Relaxed surfaces of AlIr2O6 (P321)

Miller indices refer to the conventional cell with roughly a = 8.6 Å, c = 4.3 Å. A slab's termination, or an adsorbate's site, needn't be the most stable one. Unless it was free, the lattice is the bulk crystal's, which may come from another functional.

A (10-10) slab (6 Al, 12 Ir and 36 O atoms), relaxed in r2SCAN:
54
Lattice="4.2582 0 0 0 8.4771 0 0 0 28.3991" pbc="T T F"
O 0.975 1.26 7.14
O 1.44 6.999 7.17
O 1.187 4.109 7.271
Ir 0.168 2.701 8.002
Al 1.986 0.025 8.063
Ir 2.074 5.553 8.165
O 3.065 1.418 8.706
O 3.156 7.165 8.845
O 3.304 4.177 8.908
O 1.065 0.125 9.626
O 0.958 2.901 9.765
O 1.027 5.661 9.795
Ir 2.13 1.539 10.504
Al 4.196 4.264 10.521
Ir 4.241 7.194 10.496
O 3.241 5.651 11.246
O 3.157 0.118 11.377
O 3.258 2.904 11.354
O 0.956 4.219 12.09
O 1.131 7.168 12.117
O 1.163 1.425 12.258
Ir 2.109 5.604 12.87
Al 2.15 0.009 12.971
Ir 4.251 2.785 13.061
O 3.164 7.062 13.65
O 3.085 4.161 13.839
O 3.172 1.305 13.858
O 1.072 5.543 14.542
O 1.159 8.4 14.56
O 1.081 2.824 14.749
Ir 4.251 7.023 15.339
Al 2.094 4.248 15.428
Ir 2.135 1.365 15.529
O 3.081 5.663 16.141
O 3.113 2.929 16.282
O 3.288 8.457 16.309
O 1.087 4.356 17.022
O 0.986 7.142 17.046
O 1.003 1.412 17.153
Al 0.047 0.026 17.878
Ir 0.003 2.955 17.903
Ir 2.114 5.777 17.896
O 3.217 1.422 18.603
O 3.285 7.14 18.634
O 3.179 4.364 18.773
O 0.939 8.415 19.491
O 1.088 2.926 19.554
O 1.179 5.656 19.693
Ir 2.17 1.314 20.234
Al 2.258 4.264 20.336
Ir 4.076 6.939 20.397
O 3.056 8.347 21.128
O 2.805 2.761 21.229
O 3.269 5.499 21.259

A (10-11) slab (18 Al, 36 Ir and 108 O atoms, net moment 2.2 μB), relaxed in r2SCAN with the first 68 atoms held:
162
Lattice="9.4865 0 0 1.9154 15.248 0 0 0 25.382" pbc="T T F"
O 1.615 0.961 10.728
O 7.316 8.585 10.728
Ir 8.143 2.463 10.844
Ir 4.358 10.087 10.844
O 6.336 1.613 10.942
O 9.856 3.456 10.854
O 8.683 5.938 10.884
O 2.551 9.237 10.942
O 6.07 11.08 10.854
O 4.898 13.562 10.884
O 5.282 4.138 11.051
O 3.969 6.693 11.09
O 1.497 11.762 11.051
O 9.67 14.317 11.09
Ir 2.13 7.379 11.447
Ir 7.831 15.003 11.447
Al 4.723 2.391 11.473
Al 10.424 10.015 11.473
O 4.194 0.641 11.9
O 9.895 8.265 11.9
O 3.087 3.142 11.986
O 1.656 5.555 12.046
O 8.788 10.766 11.986
O 7.357 13.179 12.046
Al 9.458 4.769 12.115
Ir 8.148 7.404 12.11
Al 5.673 12.393 12.115
Ir 4.363 15.028 12.11
O 8.85 1.294 12.247
O 7.805 3.904 12.165
O 5.064 8.918 12.247
O 4.019 11.528 12.165
O 6.411 6.521 12.323
O 2.625 14.145 12.323
Ir 6.076 4.598 12.777
Al 4.698 7.147 12.753
Ir 2.291 12.222 12.777
Al 10.398 14.771 12.753
O 5.537 2.7 13.132
O 1.752 10.324 13.132
O 6.754 0.115 13.182
O 2.968 7.739 13.182
O 4.354 5.373 13.28
O 8.979 6.092 13.337
O 10.055 12.997 13.28
O 5.194 13.716 13.337
O 0.766 3.671 13.39
Ir 2.593 4.439 13.39
O 6.467 11.295 13.39
Ir 8.294 12.063 13.39
O 1.994 1.168 13.489
O 7.695 8.792 13.489
Ir 9.704 1.856 13.953
Ir 5.919 9.48 13.953
O 9.19 0.01 14.412
O 5.404 7.634 14.412
Ir 6.232 1.511 14.528
O 7.945 2.504 14.538
Ir 2.446 9.135 14.528
O 4.159 10.128 14.538
O 4.425 0.662 14.626
O 6.772 4.987 14.568
O 10.126 8.286 14.626
O 2.986 12.611 14.568
O 3.371 3.186 14.735
O 9.072 10.81 14.735
O 2.058 5.742 14.775
O 7.759 13.366 14.775
O 7.834 2.417 6.888
O 7.728 12.024 6.939
O 1.176 6.955 7.224
O 4.389 10.164 7.198
O 6.885 14.694 7.199
O 0.077 0.242 7.364
O 7.259 5.024 7.422
O 5.803 7.817 7.406
Ir 6.218 11.024 7.36
O 3.51 12.622 7.403
Ir 7.843 0.808 7.786
Ir 4.062 8.325 7.825
Al 6.593 3.371 7.878
Al 2.832 11.007 7.929
O 2.247 9.259 8.012
O 5.992 1.637 8.17
Al 7.652 13.368 8.219
O 5.043 4.177 8.309
O 3.587 6.468 8.298
O 10.757 11.806 8.339
O 9.33 14.157 8.31
Ir 4.376 0.657 8.498
Al 1.849 5.792 8.45
Ir 10.085 8.297 8.454
O 7.101 9.831 8.53
O 5.941 12.585 8.461
O 1.513 2.247 8.589
O 9.751 4.938 8.565
O 8.345 7.432 8.589
O 4.549 15.043 8.607
Al 0.938 0.523 8.977
Ir 8.063 5.501 9.026
Al 6.627 8.039 9.055
Ir 4.182 13.173 9.072
O 7.511 3.618 9.424
O 8.683 1.118 9.48
O 4.899 8.705 9.526
O 3.672 11.277 9.496
O 2.685 4.585 9.553
O 6.31 6.289 9.578
O 8.39 12.235 9.586
O 2.475 13.997 9.559
Ir 4.537 5.359 9.656
O 1.459 7.064 9.673
Ir 10.226 13.009 9.66
O 7.171 14.621 9.65
O 3.904 2.111 9.819
O 9.606 9.741 9.788
Ir 2.132 2.792 10.254
Ir 7.845 10.442 10.269
Ir 9.687 6.389 15.101
Ir 5.9 14.053 15.102
Al 2.802 1.43 15.204
Al 8.545 9.038 15.181
O 9.133 4.59 15.463
O 7.999 7.285 15.598
O 4.196 14.954 15.644
O 1.187 2.227 15.728
O 6.834 9.706 15.683
O 5.949 2.907 15.834
Ir 6.26 6.426 15.825
O 5.326 12.309 15.81
O 6.99 0.345 15.877
Al 7.522 3.845 15.859
O 2.104 10.512 15.928
Al 3.674 11.466 15.869
Ir 2.42 14.081 15.862
O 2.921 7.975 16.024
O 4.487 5.585 16.076
O 10.166 13.204 16.159
Ir 4.267 3.619 16.4
Ir 9.843 11.222 16.443
Al 8.473 13.828 16.474
Al 2.741 6.164 16.573
Ir 0.854 3.906 16.771
O 3.746 1.758 16.93
O 9.221 9.508 16.851
Ir 6.434 11.128 16.858
O 6.618 14.259 16.889
O 6.961 5.151 17.017
O 0.901 5.97 16.958
O 3.112 12.801 17.039
O 9.477 0.19 17.082
O 4.605 10.32 17.075
O 8.145 12.057 17.063
O 8.557 2.96 17.193
O 2.664 4.331 17.198
O 5.867 7.735 17.19
Ir 4.227 8.407 17.425
Ir 7.916 1.143 17.474
Ir 5.034 0.62 17.865
O 3.327 6.966 18.141
O 8.64 14.827 18.114
O 6.306 1.934 18.177

A (01-11) slab (18 Al, 36 Ir and 108 O atoms), relaxed in r2SCAN with the first 68 atoms held:
162
Lattice="9.4865 0 0 -1.9074 15.244 0 0 0 25.4702" pbc="T T F"
O 8.374 0.604 10.697
O 2.677 8.226 10.697
O 1.275 5.592 10.845
O 5.064 13.214 10.845
O 0.18 3.086 10.908
Ir 7.827 3.858 10.888
O 6.105 4.853 10.856
O 7.449 7.251 10.94
O 3.969 10.708 10.908
Ir 2.13 11.48 10.888
O 0.408 12.475 10.856
O 1.752 14.873 10.94
O 4.894 2.325 11.092
O -0.803 9.947 11.092
Ir 4.359 4.201 11.456
Ir -1.338 11.823 11.456
O 3.905 6.082 11.993
O 7.695 13.704 11.993
O 1.493 0.83 12.109
O 2.621 3.53 12.07
Al 0.908 4.287 12.144
Ir 2.129 6.909 12.066
O 5.282 8.452 12.109
O 6.411 11.152 12.07
Al 4.698 11.909 12.144
Ir 5.919 14.531 12.066
O 8.665 5.013 12.234
O 2.968 12.635 12.234
O 6.066 0.137 12.265
O 7.353 2.551 12.294
O 0.369 7.759 12.265
O 1.656 10.173 12.294
Al 5.669 1.896 12.735
Ir 8.143 6.885 12.737
Al -0.028 9.518 12.735
Ir 2.446 14.507 12.737
O 4.015 1.163 13.197
O 5.19 3.645 13.165
O 6.336 6.189 13.233
O 7.805 8.785 13.197
O -0.507 11.267 13.165
O 0.639 13.811 13.233
Al 4.723 7.127 13.322
Al -0.974 14.749 13.322
O 8.784 0.41 13.408
Ir 2.287 2.067 13.398
O 1.615 5.515 13.361
O 3.087 8.032 13.408
Ir 6.076 9.689 13.398
O 5.404 13.137 13.361
O 0.564 2.988 13.462
O 4.354 10.61 13.462
Ir 8.29 2.224 14.011
Ir 2.593 9.846 14.011
O 6.462 1.551 14.382
O 0.766 9.173 14.382
O 4.194 5.801 14.542
O -0.637 6.54 14.53
O -1.503 13.423 14.542
O 3.153 14.162 14.53
O 1.748 0.577 14.625
O 7.755 4.034 14.593
Ir 5.916 4.806 14.574
O 5.537 8.199 14.625
O 2.058 11.655 14.593
Ir 0.219 12.428 14.574
O 2.982 3.273 14.777
O 6.772 10.895 14.777
O 1.888 2.33 7.043
O 5.677 9.952 7.043
O 8.002 3.803 7.163
O 3.452 4.629 7.157
O 2.306 11.425 7.163
O 7.242 12.251 7.157
O 6.867 1.466 7.392
Ir 0.156 2.917 7.376
O 1.17 9.088 7.392
Ir 3.946 10.539 7.376
Ir 6.33 3.216 7.842
Ir 0.633 10.838 7.842
O 1.119 4.371 8.193
O 4.909 11.993 8.193
O 4.555 2.499 8.339
Al 2.876 3.284 8.261
O 5.816 5.141 8.281
O -1.141 10.121 8.339
Al 6.665 10.906 8.261
O 0.119 12.763 8.281
Ir 4.01 5.872 8.431
Ir -1.687 13.494 8.431
O -0.161 1.451 8.546
O 2.275 6.773 8.512
O 7.391 7.46 8.466
O 3.629 9.073 8.546
O 6.065 14.395 8.512
O 1.694 15.082 8.466
Al 7.571 0.895 8.988
Al 1.875 8.517 8.988
Ir 0.547 5.924 9.127
Ir 4.337 13.546 9.127
O 7.157 2.649 9.513
O 8.238 5.193 9.527
O 1.46 10.271 9.513
O 2.542 12.815 9.527
O 5.954 0.192 9.559
Al 6.65 6.193 9.605
O 0.257 7.814 9.559
Al 0.953 13.815 9.605
Ir 4.204 1.097 9.677
O 2.464 2.048 9.654
O 3.49 4.5 9.667
O 5.014 7.109 9.655
Ir 7.993 8.719 9.677
O 6.254 9.67 9.654
O 7.279 12.122 9.667
O -0.683 14.731 9.655
Ir 0.725 1.267 10.319
Ir 4.514 8.889 10.319
Ir 2.442 5.12 15.177
Ir 6.231 12.742 15.177
Ir 5.896 0.19 15.806
O 9.064 1.725 15.752
O 0.7 4.456 15.802
O 2.023 6.957 15.838
Ir 0.199 7.812 15.806
O 3.367 9.347 15.752
O 4.49 12.078 15.802
O 5.813 14.579 15.838
Al 8.492 5.233 15.859
O 6.738 5.945 15.942
Al 2.795 12.855 15.859
O 1.041 13.567 15.942
O 4.153 1.089 16.034
O 5.329 3.697 16.034
O 7.942 8.711 16.034
O -0.368 11.319 16.034
Ir 2.405 0.174 16.363
Ir 6.195 7.796 16.363
Al 3.681 2.906 16.557
Al 7.471 10.528 16.557
O 3.054 4.609 16.873
O 6.844 12.231 16.873
Al 8.691 0.406 16.954
O 2.095 2.054 16.979
O -0.376 6.508 17.022
Al 2.994 8.028 16.954
O 5.884 9.676 16.979
O 3.413 14.13 17.022
Ir 0.34 2.91 17.064
O 4.589 7.177 17.074
Ir 4.129 10.532 17.064
O -1.107 14.799 17.074
O 6.893 1.178 17.208
O 8.11 3.869 17.164
O 1.197 8.8 17.208
O 2.413 11.491 17.164
Ir 6.371 2.965 17.485
Ir 0.674 10.587 17.485
O 4.668 2.674 18.127
O -1.029 10.296 18.127
O 9.225 1.569 18.258
O 3.528 9.191 18.258

A (11-20) slab (12 Al, 24 Ir and 72 O atoms, net moment 3.9 μB), relaxed in r2SCAN with the first 61 atoms held:
108
Lattice="4.2582 0 0 0.009 14.7635 0 0 0 31.3706" pbc="T T F"
O 3.281 1.587 11.449
O 1.164 3.332 11.399
O 3.103 11.432 11.399
O 0.986 13.177 11.449
Al 0 0 11.495
Al 2.162 4.919 11.489
Al 2.106 9.844 11.489
O 3.168 6.505 11.61
O 1.099 8.258 11.61
Ir 2.13 2.36 12.84
O 3.171 4.033 12.788
O 1.096 10.73 12.788
Ir 2.137 12.403 12.84
O 0.992 0.744 12.882
O 1.161 5.633 12.904
O 3.106 9.13 12.904
O 3.275 14.019 12.882
Ir 2.134 7.382 13.018
O 1.085 3.143 14.303
Ir 4.257 4.831 14.265
Ir 0.01 9.932 14.265
O 3.182 11.62 14.303
Ir 0 0 14.428
O 3.111 1.607 14.405
O 3.284 6.557 14.374
O 0.983 8.206 14.374
O 1.156 13.156 14.405
O 3.099 4.05 15.637
O 1.168 10.713 15.637
Al 2.101 2.462 15.728
O 0.981 5.795 15.688
Al 0.005 7.382 15.734
O 3.286 8.969 15.688
Al 2.166 12.301 15.728
O 1.095 0.877 15.849
O 3.172 13.887 15.849
O 1.091 3.349 17.026
O 3.176 11.415 17.026
O 3.102 1.748 17.142
Ir 2.132 5.021 17.079
O 3.27 6.638 17.12
O 0.997 8.126 17.12
Ir 2.135 9.742 17.079
O 1.165 13.015 17.142
Ir 2.129 0 17.257
Ir 0.006 2.55 18.503
O 3.177 4.239 18.541
O 1.09 10.525 18.541
Ir 4.261 12.213 18.503
O 0.979 0.825 18.613
O 1.151 5.775 18.644
O 3.116 8.989 18.644
O 3.289 13.939 18.613
Ir 0.005 7.382 18.667
O 3.281 1.587 19.926
O 1.164 3.332 19.876
O 3.103 11.432 19.876
O 0.986 13.177 19.926
Al 0 0 19.972
Al 2.162 4.919 19.966
Al 2.106 9.844 19.966
O 2.682 4.116 6.99
O 1.585 10.648 6.99
O 1.244 1 7.263
O 3.023 13.763 7.263
Al 2.022 2.548 7.512
Al 2.245 12.216 7.512
O 3.163 1.735 8.627
O 0.96 3.475 8.59
Ir 2.237 5.056 8.602
O 3.322 6.55 8.595
O 0.945 8.214 8.595
Ir 2.03 9.708 8.602
O 3.307 11.288 8.59
O 1.104 13.029 8.627
Ir 2.129 0 8.656
Ir 4.254 2.55 10.045
Ir 0.014 12.214 10.045
O 1.013 0.847 10.121
O 3.144 4.226 10.104
O 1.221 5.82 10.134
Ir 0.005 7.382 10.109
O 3.046 8.944 10.134
O 1.123 10.537 10.104
O 3.254 13.917 10.121
O 3.167 6.485 20.052
O 1.1 8.278 20.052
O 1.011 0.775 21.315
O 3.189 4.065 21.299
O 1.079 5.716 21.282
O 3.189 9.047 21.282
O 1.078 10.699 21.299
O 3.257 13.989 21.315
Ir 2.151 2.397 21.416
Ir 2.134 7.382 21.438
Ir 2.116 12.367 21.416
Ir 0.105 4.837 22.721
Ir 4.162 9.927 22.721
Ir 0 0 22.751
O 1.068 3.217 22.782
O 3.164 6.509 22.836
O 1.103 8.255 22.836
O 3.199 11.546 22.782
O 3.124 1.484 22.88
O 1.144 13.28 22.88
Al 0.005 7.382 23.921
O 0.683 5.776 24.308
O 3.584 8.987 24.308
